Relaxed structures: amorphous Sn42In27Si25Ga6 oxide

A learned potential made each cell by melting and quenching, and DFT then relaxed it at 0 K.

A cell of the glass, with its volume free (Ga2In10O66Si9Sn15), relaxed in r2SCAN+rVV10:
102
Lattice="11.032 0 0 0 11.032 0 0 0 11.032" pbc="T T T"
Sn 9.494 3.568 0.009
Sn 4.548 7.355 0.014
O 10.733 9.191 0.002
O 1.808 4.696 0.076
O 10.499 0.594 0.464
In 3.456 3.352 0.698
O 5.537 5.687 0.737
O 2.669 7.465 0.748
Ga 8.571 0.075 0.949
Sn 6.536 2.258 0.949
O 7.663 4.097 1.024
O 3.419 10.455 1.001
O 0.061 6.923 1.217
O 6.738 0.337 1.44
O 2.148 1.823 1.489
Si 6.761 5.372 1.74
Sn 1.753 5.939 1.745
O 10.447 3.218 1.822
O 4.764 8.231 1.897
In 6.649 8.915 1.905
O 8.626 9.455 1.885
Sn 10.544 8.776 1.976
Sn 0.335 1.27 2.176
O 4.927 2.442 2.151
O 3.296 4.736 2.224
O 7.519 6.749 2.259
Sn 2.954 8.985 2.399
O 0.948 10.15 2.408
O 9.28 0.87 2.643
In 3.596 0.884 2.676
O 6.384 4.538 3.1
O 1.967 7.488 3.268
O 0.952 5.235 3.496
O 10.146 7.9 3.666
O 3.719 10.201 3.735
In 4.428 4.01 3.845
Sn 10.602 3.826 3.9
O 0.685 2.122 3.959
O 9.069 5.164 4.094
O 4.327 6.408 4.142
Sn 8.453 7.081 4.09
Si 8.741 1.017 4.196
O 6.398 8.365 4.204
O 3.547 2.019 4.425
O 8.793 2.66 4.412
O 7.23 0.481 4.548
Sn 2.285 6.235 4.846
Si 5.537 7.096 4.939
Sn 7.509 4.161 4.956
O 9.842 0.247 5.059
O 6.877 6.136 5.134
O 5.86 3.194 5.258
O 3.044 4.494 5.41
In 5.116 1.329 5.652
In 7.021 9.77 5.724
In 2.044 2.717 5.82
O 0.147 4.017 5.822
O 8.558 8.26 5.78
O 4.977 7.424 6.406
O 5.238 10.474 6.415
O 1.853 7.173 6.461
O 8.246 4.434 6.829
O 10.909 9.434 6.784
Sn 10.612 0.364 6.884
O 3.807 2.022 7.121
Si 9.431 8.853 7.051
O 0.899 1.739 7.192
O 8.442 10.224 7.32
O 9.18 1.762 7.463
In 10.311 3.554 7.653
O 5.934 3.876 8.122
Ga 5.536 6.935 8.05
Si 7.393 4.546 8.255
O 9.299 7.87 8.289
O 6.424 8.608 8.271
O 1.178 4.606 8.364
In 2.027 6.57 8.365
O 6.364 1.043 8.517
In 5.211 10.252 8.481
O 7.07 6.109 8.676
Sn 4.693 2.435 8.806
Sn 8.295 0.714 8.912
O 10.323 0.001 8.999
O 8.549 3.855 9.19
O 4.087 6.529 9.171
O 0.647 7.274 9.614
Sn 7.894 8.228 9.644
O 4.091 0.579 9.683
O 2.838 3.011 9.672
Si 1.385 3.799 9.769
O 3.852 9.123 9.802
O 0.056 2.835 9.882
O 1.644 10.73 10.049
O 8.072 10.239 10.227
Si 3.182 10.489 10.436
Si 0.078 10.594 10.352
O 10.4 5.198 10.487
O 5.275 2.945 10.647
Si 10.551 6.795 10.643
O 8.296 1.808 10.861
O 9.015 7.269 10.9
O 6.354 8.242 10.921

A cell of the glass, with its volume free (Ga2In10O66Si9Sn15), relaxed in r2SCAN+rVV10:
102
Lattice="10.8072 0 0 0 10.8072 0 0 0 10.8072" pbc="T T T"
O 1.623 3.17 0.218
O 3.462 7.729 0.225
O 5.566 10.382 0.434
Si 2.633 4.384 0.564
O 8.604 10.192 0.794
Sn 5.689 1.558 0.91
O 9.621 2.516 0.906
O 1.403 5.415 1.022
O 1.28 9.474 1.035
Si 4.787 7.314 1.196
O 8.092 7.302 1.273
In 1.652 7.438 1.339
O 5.573 5.797 1.353
Sn 10.574 4.157 1.511
Sn 10.125 0.638 1.559
O 3.614 4.099 1.794
Sn 6.953 9.629 1.87
O 3.984 1.46 2.042
O 6.16 3.322 2.041
Si 5.087 4.541 2.295
O 8.865 4.914 2.259
O 5.591 8.29 2.254
O 6.738 0.734 2.412
O 3.54 6.94 2.435
Si 8.712 6.478 2.569
In 2.34 10.254 2.558
O 0.944 1.005 2.706
O 10.228 7.12 2.731
O 10.066 9.765 3.029
O 9.18 1.468 3.318
O 0.581 3.796 3.252
O 1.551 8.365 3.336
Si 4.054 1.187 3.642
Si 10.76 8.407 3.62
In 7.191 2.324 3.672
O 3.961 10.36 3.723
O 4.964 5.003 3.82
O 7.779 6.642 3.851
O 7.637 9.424 3.866
Sn 0.707 2.196 4.378
Sn 3.656 6.574 4.361
Ga 9.026 10.718 4.36
O 2.75 1.815 4.455
O 5.258 1.805 4.54
Sn 6.972 7.925 5.072
O 7.332 3.763 5.191
O 10.475 8.273 5.178
O 2.071 5.871 5.338
O 10.576 0.273 5.424
O 7.653 0.842 5.475
O 5.338 6.794 5.476
O 3.141 8.246 5.579
O 9.913 2.785 5.862
O 5.62 9.384 5.881
O 4.163 4.039 6.012
O 1.373 3.138 6.138
Sn 5.971 4.958 6.182
In 4.012 1.871 6.371
In 1.198 7.669 6.44
Si 3.998 9.347 6.428
O 7.565 6.329 6.538
O 3.264 10.753 6.48
Sn 8.055 2.567 6.683
O 8.162 8.718 6.671
Sn 2.501 4.653 6.97
Sn 6.903 10.486 7.044
Si 0.024 3.09 7.257
O 10.142 6.862 7.377
Sn 10.41 10.726 7.367
Si 8.557 7.244 7.469
O 6.421 3.408 7.568
O 5.448 0.897 7.678
O 1.065 9.393 7.746
O 8.515 0.827 7.804
O 0.472 1.647 8.01
O 5.041 5.543 8.033
O 2.205 6.444 7.981
O 4.206 8.789 7.989
O 9.286 3.42 8.077
O 0.769 4.311 8.122
O 3.263 3.001 8.162
O 6.823 9.75 8.905
O 8.269 7.046 9.04
O 9.714 9.791 9.045
Sn 5.043 3.796 9.096
In 3.952 7.012 9.093
In 0.056 6.009 9.156
In 4.766 10.408 9.307
In 2.006 1.795 9.586
O 2.719 10.683 9.673
Ga 8.181 10.671 9.789
Sn 0.906 9.603 9.858
In 8.562 3.2 10.035
O 6.81 4.426 10.099
O 3.541 4.949 10.137
O 4.589 2.215 10.213
O 0.72 7.623 10.191
O 7.363 1.531 10.311
O 0.257 0.642 10.543
O 9.684 4.984 10.549
O 5.707 7.475 10.468
Sn 7.29 6.293 10.576

A cell of the glass, with its volume free (Ga3In9O66Si9Sn15), relaxed in r2SCAN+rVV10:
102
Lattice="10.9491 0 0 0 10.9491 0 0 0 10.9491" pbc="T T T"
O 5.691 2.866 0.037
In 2.787 0.566 0.083
Si 5.994 1.308 0.52
Sn 0 6.646 0.545
O 2.528 2.618 0.66
O 1.712 7.606 0.744
In 6.422 7.647 0.797
O 4.303 7.955 1.025
O 9.67 8.288 0.953
O 9.64 5.339 1.09
O 4.739 0.609 1.201
Si 8.319 2.699 1.178
O 3.814 4.99 1.157
Sn 5.827 4.54 1.37
O 7.217 1.468 1.648
Sn 10.784 9.887 1.666
O 7.657 3.988 1.844
O 9.757 2.545 1.897
O 2.612 10.42 1.979
O 6.51 9.257 2.13
O 1.228 5.146 2.275
In 2.838 6.788 2.339
In 4.508 9.67 2.348
O 6.416 6.238 2.401
In 2.919 3.664 2.606
O 0.47 0.598 2.725
Sn 10.34 4.491 2.718
O 9.064 10.586 2.703
O 5.134 3.211 2.793
O 0.335 8.406 3.016
Ga 7.685 9.645 3.473
Sn 2.313 0.515 3.644
O 3.519 8.289 3.643
Sn 9.76 1.287 3.661
Sn 6.181 1.791 3.704
O 9.511 5.911 3.87
Ga 7.488 6.362 3.907
O 4.404 0.313 4.03
O 2.428 2.385 4.031
O 3.301 5.372 3.993
O 8.094 2.351 4.142
O 10.695 3.079 4.144
O 8.338 8.083 4.162
Ga 10.162 7.664 4.255
O 6.801 10.883 4.526
O 6.026 7.449 5.077
O 1.715 10.267 5.065
O 10.024 0.14 5.273
O 1.064 4.841 5.396
O 7.254 5.319 5.421
Sn 4.152 7.792 5.413
Si 2.672 5.152 5.515
O 5.878 2.215 5.658
Si 0.142 3.521 5.708
Si 0.279 10.175 5.797
O 10.854 8.537 5.852
Sn 5.245 0.183 5.958
In 7.75 3.412 6.006
O 2.879 6.611 6.246
O 0.961 2.307 6.367
O 3.402 4.005 6.366
O 9.714 3.742 6.464
O 4.135 9.411 6.57
O 3.46 0.847 6.819
Sn 7.201 6.975 6.77
O 9.126 6.833 6.963
O 6.851 8.822 7.274
O 0.666 10.518 7.342
Sn 2.599 2.533 7.431
O 6.071 0.407 7.702
Sn 10.68 7.714 7.825
O 0.647 5.956 7.863
Sn 2.664 10.233 7.89
O 6.108 5.754 7.958
O 7.659 3.081 8.137
O 1.765 8.486 8.518
O 9.881 1.639 8.623
O 9.73 9.392 8.699
In 5.919 2.167 8.774
O 1.561 3.634 8.777
O 3.979 2.82 8.949
O 1.865 0.922 9.029
Si 0.45 4.826 8.955
In 6.15 9.665 8.98
Si 9.031 2.918 9.054
O 9.907 4.267 9.181
Sn 10.844 0.092 9.301
Si 5.33 6.173 9.291
O 5.118 7.791 9.397
O 3.766 5.697 9.451
O 3.829 10.084 9.604
O 10.074 7.349 9.792
In 3.096 8.032 10.148
O 6.471 0.543 10.151
Sn 2.947 4.078 10.312
O 7.583 8.57 10.256
Si 9.214 8.835 10.296
O 1.115 5.272 10.411
O 8.416 2.641 10.544
O 6.176 5.744 10.66
O 9.486 10.452 10.838
O 0.998 10.337 10.931

A cell of the glass, with its volume free (Ga2In10O66Si9Sn15), relaxed in r2SCAN+rVV10:
102
Lattice="10.8749 0 0 0 10.8749 0 0 0 10.8749" pbc="T T T"
O 7.939 4 0.233
O 0.454 4.223 0.166
In 3.966 8.042 0.235
O 3.011 1.228 0.401
Sn 1.015 6.116 0.366
O 10.645 7.758 0.439
O 2.12 9.103 0.365
Sn 5.379 0.569 0.509
O 3.055 6.204 0.512
In 7.387 6.148 0.684
O 0.125 10.77 1.12
Sn 8.998 0.44 1.205
O 5.508 5.37 1.152
O 4.765 9.628 1.365
O 3.565 3.584 1.663
Si 8.417 3.686 1.746
O 6.922 1.016 1.77
Si 3.132 2.015 1.848
Ga 0.885 9.159 1.86
O 9.432 2.439 2.077
O 7.188 7.574 2.146
O 8.844 5.207 2.151
O 4.435 1.154 2.326
O 0.985 5.827 2.347
O 7.089 3.31 2.639
O 8.66 10.057 2.599
O 1.919 2.139 2.911
O 2.122 10.254 2.868
In 5.284 4.434 3.091
O 0.052 8.288 3.198
Si 6.544 1.68 3.307
Sn 4.097 10.05 3.306
In 10.103 6.363 3.383
In 1.838 4.282 3.469
Si 7.095 7.363 3.709
O 5.979 0.018 3.88
O 3.582 5.318 3.983
O 3.636 8.255 4.038
O 10.69 0.68 4.118
O 6.109 6.111 4.125
O 5.43 2.593 4.18
Ga 1.618 0.61 4.257
In 9.639 2.451 4.31
O 10.583 4.477 4.343
In 9.747 9.684 4.275
O 7.764 1.564 4.461
O 8.526 7.251 4.493
O 6.245 8.517 4.529
O 3.421 0.467 4.81
Sn 4.434 6.807 5.112
Si 6.592 10.004 5.134
O 1.848 3.396 5.383
O 8.116 9.903 5.578
O 7.724 4.045 5.86
O 10.441 8.518 5.919
In 6.592 2.363 6.128
O 10.218 2.544 6.316
O 1.382 10.854 6.273
Sn 0.263 4.364 6.374
O 5.628 10.469 6.379
O 4.752 5.237 6.453
Sn 3.522 0.597 6.815
In 3.305 3.781 6.842
O 9.656 5.667 6.774
In 8.672 7.885 6.803
O 4.721 2.253 6.928
O 1.853 5.543 6.852
O 4.99 7.815 6.875
Si 8.221 4.931 7.109
O 7.303 6.312 7.318
Sn 0.569 9.28 7.425
O 2.329 2.007 7.624
O 2.1 8.045 7.584
O 9.82 0.086 7.734
Sn 0.404 1.464 7.703
O 7.226 1.593 8.044
O 7.482 9.156 8.04
Sn 5.401 6.25 8.119
Si 2.078 6.542 8.154
Sn 5.499 9.369 8.215
O 0.411 3.628 8.307
O 3.832 10.37 8.423
O 8.295 4.108 8.47
O 10.061 8.271 8.588
O 3.506 6.076 8.767
O 1.232 10.559 8.773
Sn 8.19 10.852 8.904
O 5.701 4.652 9.327
O 0.96 6.28 9.27
Sn 7.142 2.966 9.581
O 5.373 7.8 9.579
O 2.701 3.689 9.709
Si 1.086 3.433 9.787
O 6.239 10.542 9.842
O 0.633 1.846 9.921
O 8.379 7.049 10.098
Si 9.519 8.171 10.143
O 8.462 1.4 10.365
O 8.998 9.715 10.479
Sn 1.522 0.126 10.603
O 5.438 2.453 10.61
Sn 4.205 4.477 10.742

A cell of the glass, with its volume free (Ga2In10O66Si9Sn15), relaxed in r2SCAN+rVV10:
102
Lattice="10.8053 0 0 0 10.8053 0 0 0 10.8053" pbc="T T T"
O 4.894 5.067 0.014
O 0.412 0.166 0.089
O 9.89 8.482 0.103
Si 1.578 9.771 0.102
O 3.042 10.435 0.072
Sn 0.847 2.163 0.151
Sn 8.73 3.97 0.438
Ga 10.718 6.892 0.523
O 4.202 7.594 0.506
O 2.081 3.896 0.699
Sn 8.135 8.956 0.97
Si 7.052 1.079 1.198
In 6.039 6.275 1.224
O 1.497 8.703 1.296
O 6.532 10.26 1.341
O 7.094 4.338 1.565
O 8.601 1.07 1.663
O 2.072 1.836 1.904
O 2.719 6.096 1.996
O 7.679 7.223 2.005
O 9.907 3.606 2.141
Si 2.649 3.448 2.161
O 5.957 1.609 2.344
Sn 3.125 8.092 2.287
O 10.548 6.511 2.364
O 4.162 3.487 2.711
O 3.289 10.245 2.723
O 9.138 9.159 2.756
Si 2.193 0.621 3.069
In 5.322 10.396 3.13
Sn 6.199 3.536 3.188
O 0.736 0.036 3.295
O 5.649 5.695 3.282
Ga 1.262 5.959 3.333
O 4.975 8.184 3.257
In 8.886 0.355 3.51
O 1.861 4.078 3.453
Sn 8.909 7.093 3.524
O 7.934 2.659 3.726
Si 9.284 3.578 3.659
O 1.908 7.701 3.854
O 8.756 5.097 4.13
O 2.888 1.505 4.251
Si 5.633 7.003 4.283
O 7.034 10.389 4.313
In 0.493 9.138 4.533
O 7.15 7.444 4.723
O 10.134 2.961 4.928
In 3.458 3.657 4.898
O 0.449 5.644 5.003
O 5.58 3.714 5.134
O 9.76 7.896 5.129
O 9.697 10.637 5.271
O 4.742 10.518 5.37
O 4.73 6.825 5.58
Si 6.324 0.002 5.734
O 2.082 9.763 5.756
O 6.432 1.565 5.899
Sn 3.049 0.686 6.109
O 2.776 5.194 6.239
In 9.388 4.579 6.259
Si 1.223 5.813 6.4
In 8.176 8.191 6.479
O 1.282 1.82 6.612
Sn 10.322 1.033 6.653
O 3.675 2.523 6.689
Si 6.305 3.056 6.662
O 7.887 3.358 6.817
O 1.165 7.296 6.953
O 7.002 9.972 6.954
O 8.493 6.165 7.188
O 0.475 4.688 7.367
Sn 4.44 6.095 7.406
O 0.199 10.047 7.542
O 5.52 4.366 7.563
Sn 1.989 8.937 7.645
In 2.104 3.431 7.896
O 3.197 10.641 7.929
O 5.97 2.149 8.175
O 3.6 7.825 8.22
O 9.233 0.913 8.279
O 6.079 6.992 8.262
O 8.815 8.332 8.449
In 7.232 0.612 8.785
O 3.257 5.003 8.81
Sn 7.975 6.508 9.096
O 1.97 1.935 9.345
Sn 9.96 9.791 9.263
Sn 3.822 0.842 9.535
In 5.173 8.458 9.545
O 1.221 9.002 9.522
O 5.462 10.479 9.476
Sn 5.694 3.596 9.6
O 7.437 4.559 9.681
O 10.088 2.986 10.205
O 1.225 6.344 10.246
O 8.289 10.335 10.252
O 4.335 2.456 10.462
O 6.944 7.701 10.534
O 9.269 5.862 10.639
O 7.055 2.029 10.667
Sn 2.975 5.728 10.733

A cell of the glass, with its volume free (Ga2In10O66Si9Sn15), relaxed in r2SCAN+rVV10:
102
Lattice="11.0629 0 0 0 11.0629 0 0 0 11.0629" pbc="T T T"
In 6.078 3.995 0.085
O 6.516 6.057 0.179
O 10.062 1.807 0.504
In 2.416 1.061 0.614
O 5.227 10.08 0.723
O 0.74 10.836 0.858
Sn 7.862 7.23 1.041
O 2.156 3.033 1.118
O 1.814 8.329 1.057
Si 8.637 2.01 1.193
O 9.796 8.425 1.192
O 4.493 7.379 1.345
O 7.838 0.585 1.548
O 1.496 5.549 1.566
O 8.943 5.701 1.583
In 5.447 0.99 1.715
O 5.655 3.118 1.955
Sn 10.705 5.917 2.29
In 0.348 9.407 2.313
O 7.167 8.524 2.392
Sn 5.116 8.992 2.408
O 3.253 0.613 2.501
O 8.808 2.951 2.456
In 2.78 6.954 2.657
O 3.757 4.801 2.939
In 1.871 3.722 3.108
Sn 7.958 10.455 3.234
O 5.9 10.69 3.206
Si 5.113 3.973 3.254
O 0.503 7.45 3.268
O 1.048 1.812 3.467
O 11.008 4.512 3.626
O 3.738 8.478 3.65
O 9.879 10.08 3.666
Si 2.19 0.681 3.758
O 6.216 5.058 3.827
O 1.366 10.351 4.021
In 9.903 2.594 4.122
O 4.894 2.775 4.334
O 7.874 1.157 4.358
O 2.155 6.329 4.772
O 9.45 7.253 4.787
O 3.083 0.955 5.089
O 2.348 3.749 5.149
O 7.478 9.905 5.217
Si 6.047 5.513 5.392
Sn 0.282 6.905 5.353
Si 4.413 1.778 5.515
Si 7.167 0.463 5.65
Sn 11.004 10.342 5.6
O 10.332 1.135 5.654
Si 2.855 5.163 5.657
O 6.328 7.117 5.697
O 5.582 0.705 5.786
O 9.353 3.552 5.845
O 4.473 5.323 5.755
Sn 8.258 8.063 6.156
O 0.964 8.606 6.177
O 6.738 4.527 6.445
O 3.758 8.296 6.771
O 9.6 9.488 6.839
O 4.053 2.492 6.932
O 10.919 5.673 6.851
Ga 8.559 4.83 6.954
O 7.79 0.98 7.072
Ga 9.923 2.259 7.133
O 1.289 10.991 7.095
O 2.597 5.407 7.254
O 8.394 6.563 7.441
O 0.612 2.757 7.527
Sn 5.452 7.807 7.573
O 7.034 8.958 7.584
Sn 2.426 9.447 7.581
In 2.366 1.626 7.964
In 4.522 4.242 8.016
Sn 0.961 4.608 8.103
O 8.843 3.509 8.3
O 3.753 10.937 8.31
In 8.413 10.31 8.367
O 5.192 6.134 8.62
O 9.541 1.094 8.803
Sn 7.588 2.132 8.999
O 2.746 3.587 9.061
O 5.968 3.269 9.164
O 6.858 0.252 9.488
O 5.043 8.589 9.493
O 2.022 9.159 9.511
O 1.503 1.162 9.796
O 9.868 9.856 9.905
Sn 4.98 10.637 9.87
O 0.482 4.789 9.99
O 2.63 6.685 10.194
O 0.108 7.551 10.199
Sn 10.806 0.532 10.322
O 8.393 7.802 10.26
Sn 4.696 6.805 10.523
Si 1.661 7.963 10.543
Si 9.858 8.382 10.606
O 4.404 1.272 10.908
Sn 2.234 4.524 10.881
O 7.677 2.637 11.047
O 4.212 4.866 10.97
